Relaxed surfaces of Mg3Sb4S9 (C2/m)

Miller indices refer to the conventional cell with roughly a = 12.6 Å, b = 3.8 Å, c = 15.7 Å, beta = 101.6°. A slab's termination, or an adsorbate's site, needn't be the most stable one. Unless it was free, the lattice is the bulk crystal's, which may come from another functional.

A (001) slab (3 Mg, 9 S and 4 Sb atoms), relaxed in r2SCAN+rVV10 with the first 5 atoms held:
16
Lattice="3.8231 0 0 -1.9115 6.2606 0 0 0 27.0822" pbc="T T F"
Sb 0 4.022 11.319
S 1.912 2.305 11.786
S 1.912 5.622 13.664
Sb 1.912 1.025 14.331
S 0 2.865 15.295
S 1.912 0.427 7.066
Sb 1.912 5.073 7.659
S 0 3.098 8.995
Mg 1.912 1.389 9.41
S 1.912 5.906 9.967
Mg 1.912 4.474 15.996
S 0 6.225 16.861
Mg 0 1.923 17.654
S 1.912 3.458 18.242
Sb 0 5.346 19.312
S 0 0.717 19.849

A (20-3) slab (18 Mg, 54 S and 24 Sb atoms), relaxed in r2SCAN+rVV10:
96
Lattice="7.6461 0 0 1.9115 21.7861 0 0 0 26.9412" pbc="T T F"
S 7.646 21.496 7.122
S 1.916 9.948 8.036
S 3.823 18.601 7.986
Mg 5.949 19.908 8.007
Mg 9.344 19.908 8.004
S 3.845 6.362 8.129
S 7.62 6.368 8.131
S 5.73 9.904 8.085
S 7.651 18.079 8.25
Sb 1.899 16.13 8.658
Sb 5.718 16.113 8.663
S 3.783 2.679 8.945
S 7.694 2.678 8.944
Mg 3.803 8.584 9.237
Mg 7.666 8.589 9.239
S 7.64 14.531 9.312
Sb 5.739 0.914 9.355
S 3.825 14.434 9.395
Sb 1.917 1.245 9.541
Sb 1.914 11.792 9.544
Sb 1.909 5.497 9.625
Sb 5.732 5.489 9.625
Sb 5.73 11.776 9.569
S 1.842 20.664 10.306
S 5.809 20.662 10.312
Mg 3.825 19.209 10.488
Mg 7.65 19.056 10.673
S 1.912 7.684 10.806
S 5.731 7.656 10.886
S 3.809 10.706 10.887
S 7.659 10.694 10.898
S 1.941 16.965 11.009
S 5.696 16.972 11.006
Mg 3.83 15.181 11.882
Mg 7.638 15.209 11.897
S 3.791 4.916 11.981
S 7.679 4.919 11.983
S 1.912 1.692 12.225
S 5.736 1.673 12.358
S 1.895 13.636 12.549
S 5.751 13.624 12.545
Sb 3.865 7.097 13.102
Sb 7.609 7.095 13.114
S 3.816 19.644 13.079
S 7.656 19.643 13.163
Sb 3.803 11.635 13.308
Sb 7.664 11.648 13.297
Mg 1.912 3.939 13.471
Mg 5.735 3.939 13.471
Sb 1.931 18.028 13.634
Sb 5.717 18.015 13.644
Sb 3.86 0.782 13.827
Sb 7.604 0.78 13.84
S 5.725 10.02 13.778
S 1.919 10.02 13.862
S 3.84 16.027 14.392
S 7.63 16.039 14.396
S 5.734 6.204 14.583
S 1.911 6.185 14.717
S 3.791 2.958 14.958
S 7.678 2.961 14.96
Mg 5.743 14.455 15.045
Mg 1.905 14.482 15.059
S 3.794 12.699 15.932
S 7.685 12.691 15.935
S 5.722 18.969 16.044
S 1.911 0.193 16.135
S 5.738 0.221 16.055
S 1.926 18.958 16.054
Mg 5.731 10.608 16.268
Mg 1.91 10.454 16.453
S 3.892 8.999 16.635
S 7.572 9.001 16.629
Sb 1.914 2.381 17.316
Sb 5.737 2.388 17.316
Sb 1.907 6.632 17.4
Sb 3.821 17.871 17.397
Sb 7.65 17.887 17.372
S 1.909 15.229 17.546
Sb 5.73 6.963 17.586
S 5.741 15.132 17.629
Mg 1.931 21.08 17.705
Mg 5.715 21.074 17.702
S 3.775 5.199 17.997
S 7.686 5.198 17.996
Sb 3.836 13.533 18.283
Sb 7.663 13.55 18.278
S 5.73 11.584 18.691
S 3.849 1.509 18.81
S 7.624 1.515 18.812
Mg 4.037 9.755 18.937
Mg 7.432 9.755 18.934
S 3.819 19.715 18.905
S 7.65 19.759 18.856
S 1.911 11.062 18.955
S 5.735 8.168 19.819
